Relaxed crystal structures

Cs2Mn4Se5 (I4/m), relaxed in r2SCAN+rVV10:
{"group": "I4/m", "cell": {"a": 9.343, "c": 14.845}, "sites": [["Cs", "8h", 0.3915, 0.1852, 0], ["Mn", "16i", 0.2104, 0.0939, 0.2431], ["Se", "4e", 0.5, 0.5, 0.1596], ["Se", "16i", 0.1131, 0.2945, 0.1503]]}

MnHf3Se7 (P-3), relaxed in r2SCAN+rVV10:
{"group": "P-3", "cell": {"a": 9.937, "c": 6.199}, "sites": [["Mn", "1a", 0, 0, 0], ["Mn", "1b", 0, 0, 0.5], ["Hf", "6g", 0.143, 0.4282, 0.0008], ["Se", "6g", 0.1935, 0.2419, 0.2547], ["Se", "6g", 0.4743, 0.0957, 0.2492], ["Se", "2d", "1/3", "2/3", 0.2501]]}

MnHf3Se7 (R-3), relaxed in r2SCAN+rVV10:
{"group": "R-3", "cell": {"a": 10.089, "c": 19.078}, "sites": [["Mn", "6c", 0, 0, 0.1184], ["Hf", "18f", 0.1367, 0.4222, 0.0012], ["Se", "18f", 0.206, 0.261, -0.0848], ["Se", "18f", 0.4746, 0.099, -0.0795], ["Se", "6c", 0, 0, 0.2541]]}

MnPt3Se7 (P-3), relaxed in r2SCAN+rVV10:
{"group": "P-3", "cell": {"a": 9.796, "c": 5.662}, "sites": [["Mn", "1a", 0, 0, 0], ["Mn", "1b", 0, 0, 0.5], ["Pt", "6g", 0.1441, 0.4293, 0.0049], ["Se", "6g", 0.2033, 0.2504, 0.2552], ["Se", "6g", 0.4794, 0.0969, 0.2289], ["Se", "2d", "1/3", "2/3", 0.2376]]}

MnZr3Se7 (P-3), relaxed in r2SCAN+rVV10:
{"group": "P-3", "cell": {"a": 10.016, "c": 6.19}, "sites": [["Mn", "1a", 0, 0, 0], ["Mn", "1b", 0, 0, 0.5], ["Zr", "6g", 0.143, 0.4282, 0.0003], ["Se", "6g", 0.1916, 0.2396, 0.256], ["Se", "6g", 0.4744, 0.0954, 0.2519], ["Se", "2d", "1/3", "2/3", 0.2521]]}

Mn2Ga3Se6 (C2/m), relaxed in r2SCAN+rVV10:
{"group": "C2/m", "cell": {"a": 6.777, "b": 11.718, "c": 13.649, "beta": 98.63}, "sites": [["Ga", "2a", 0, 0, 0], ["Mn", "4g", 0, 0.3403, 0], ["Ga", "2d", 0, 0.5, 0.5], ["Mn", "4i", 0.7481, 0, 0.2794], ["Ga", "8j", 0.7455, 0.3358, 0.2758], ["Se", "4i", 0.7127, 0, 0.1002], ["Se", "8j", 0.6933, 0.3345, 0.1016], ["Se", "4i", 0.1162, 0, 0.357], ["Se", "8j", 0.0952, 0.3255, 0.3534]]}

MnHf3Se7 (P-3), relaxed in r2SCAN+U:
{"group": "P-3", "cell": {"a": 10.007, "c": 6.394}, "sites": [["Mn", "1a", 0, 0, 0], ["Mn", "1b", 0, 0, 0.5], ["Hf", "6g", 0.143, 0.4279, 0.0011], ["Se", "6g", 0.1945, 0.2432, 0.2487], ["Se", "6g", 0.4741, 0.0958, 0.2396], ["Se", "2d", "1/3", "2/3", 0.2404]]}

MnHf3Se7 (C2/m), relaxed in r2SCAN+rVV10:
{"group": "C2/m", "cell": {"a": 45.532, "b": 3.759, "c": 6.221, "beta": 90.39}, "sites": [["Mn", "2a", 0, 0, 0], ["Mn", "2c", 0, 0, 0.5], ["Hf", "4i", 0.143, 0, -0.0021], ["Hf", "4i", 0.2857, 0, 0.0011], ["Hf", "4i", 0.4284, 0, 0.0001], ["Se", "4i", 0.0484, 0, 0.248], ["Se", "4i", 0.1908, 0, 0.249], ["Se", "4i", 0.3334, 0, 0.2526], ["Se", "4i", 0.4761, 0, 0.2566], ["Se", "4i", 0.6196, 0, 0.2478], ["Se", "4i", 0.762, 0, 0.2509], ["Se", "4i", 0.905, 0, 0.2497]]}

MnHf3Se7 (Pnma), relaxed in r2SCAN+rVV10:
{"group": "Pnma", "cell": {"a": 6.227, "b": 3.758, "c": 45.522}, "sites": [["Mn", "4c", -0.0077, 0.25, 0.2491], ["Hf", "4c", 0.0078, 0.25, 0.8216], ["Hf", "4c", 0.0008, 0.25, 0.9643], ["Hf", "4c", -0.0032, 0.25, 0.107], ["Se", "4c", 0.254, 0.25, 0.8695], ["Se", "4c", 0.25, 0.25, 0.012], ["Se", "4c", 0.2427, 0.25, 0.155], ["Se", "4c", 0.755, 0.25, 0.7739], ["Se", "4c", 0.7518, 0.25, 0.9166], ["Se", "4c", 0.7481, 0.25, 0.0593], ["Se", "4c", 0.7429, 0.25, 0.2017]]}
